Relaxed crystal structures

Zr3Au (Pm-3n), relaxed in r2SCAN+rVV10:
{"group": "Pm-3n", "cell": {"a": 5.488}, "sites": [["Zr", "6c", 0.25, 0, 0.5], ["Au", "2a", 0, 0, 0]]}

Th3Au (Cmcm), relaxed in r2SCAN+rVV10:
{"group": "Cmcm", "cell": {"a": 3.729, "b": 12.011, "c": 10.442}, "sites": [["Th", "4c", 0, 0.0774, 0.25], ["Th", "8f", 0, 0.3658, 0.0413], ["Au", "4c", 0, 0.7838, 0.25]]}

AuPb3 (I-42m), relaxed in r2SCAN+rVV10:
{"group": "I-42m", "cell": {"a": 12.036, "c": 5.93}, "sites": [["Au", "8f", 0.2945, 0, 0], ["Pb", "8g", 0.3599, 0, 0.5], ["Pb", "8i", 0.0961, 0.0961, 0.2565], ["Pb", "8i", 0.2008, 0.2008, 0.7697]]}

RuAuBe2 (Fm-3m), relaxed in r2SCAN+rVV10:
{"group": "Fm-3m", "cell": {"a": 5.639}, "sites": [["Ru", "4a", 0, 0, 0], ["Au", "4b", 0.5, 0.5, 0.5], ["Be", "8c", 0.25, 0.25, 0.25]]}

Li2Pd3Au7 (Fmmm), relaxed in r2SCAN+rVV10:
{"group": "Fmmm", "cell": {"a": 5.669, "b": 7.828, "c": 17.164}, "sites": [["Li", "8i", 0, 0, 0.1673], ["Pd", "4a", 0, 0, 0], ["Pd", "8i", 0, 0, 0.3324], ["Au", "4b", 0, 0, 0.5], ["Au", "8f", 0.25, 0.25, 0.25], ["Au", "16j", 0.25, 0.25, 0.0864]]}

NiAu3 (P4/mmm), relaxed in r2SCAN+rVV10:
{"group": "P4/mmm", "cell": {"a": 2.917, "c": 7.272}, "sites": [["Ni", "1a", 0, 0, 0], ["Au", "1b", 0, 0, 0.5], ["Au", "2h", 0.5, 0.5, 0.2211]]}

Zr4AuIn3 (P4/mmm), relaxed in r2SCAN+rVV10:
{"group": "P4/mmm", "cell": {"a": 3.128, "c": 17.211}, "sites": [["Zr", "2g", 0, 0, 0.1145], ["Zr", "2g", 0, 0, 0.3712], ["Au", "1c", 0.5, 0.5, 0], ["In", "1d", 0.5, 0.5, 0.5], ["In", "2h", 0.5, 0.5, 0.2428]]}

Ce3Au2Bi2Sb (P63/mmc), relaxed in r2SCAN+rVV10:
{"group": "P6_3/mmc", "cell": {"a": 4.697, "c": 24.308}, "sites": [["Ce", "2c", "1/3", "2/3", 0.25], ["Ce", "4f", "1/3", "2/3", 0.074], ["Au", "4e", 0, 0, 0.191], ["Bi", "4f", "1/3", "2/3", 0.6508], ["Sb", "2a", 0, 0, 0]]}

AuPb2Sn (I-42m), relaxed in r2SCAN+rVV10:
{"group": "I-42m", "cell": {"a": 11.976, "c": 5.784}, "sites": [["Au", "8f", 0.3099, 0, 0], ["Pb", "8i", 0.0979, 0.0979, 0.2516], ["Pb", "8i", 0.198, 0.198, 0.7642], ["Sn", "8g", 0.3599, 0, 0.5]]}
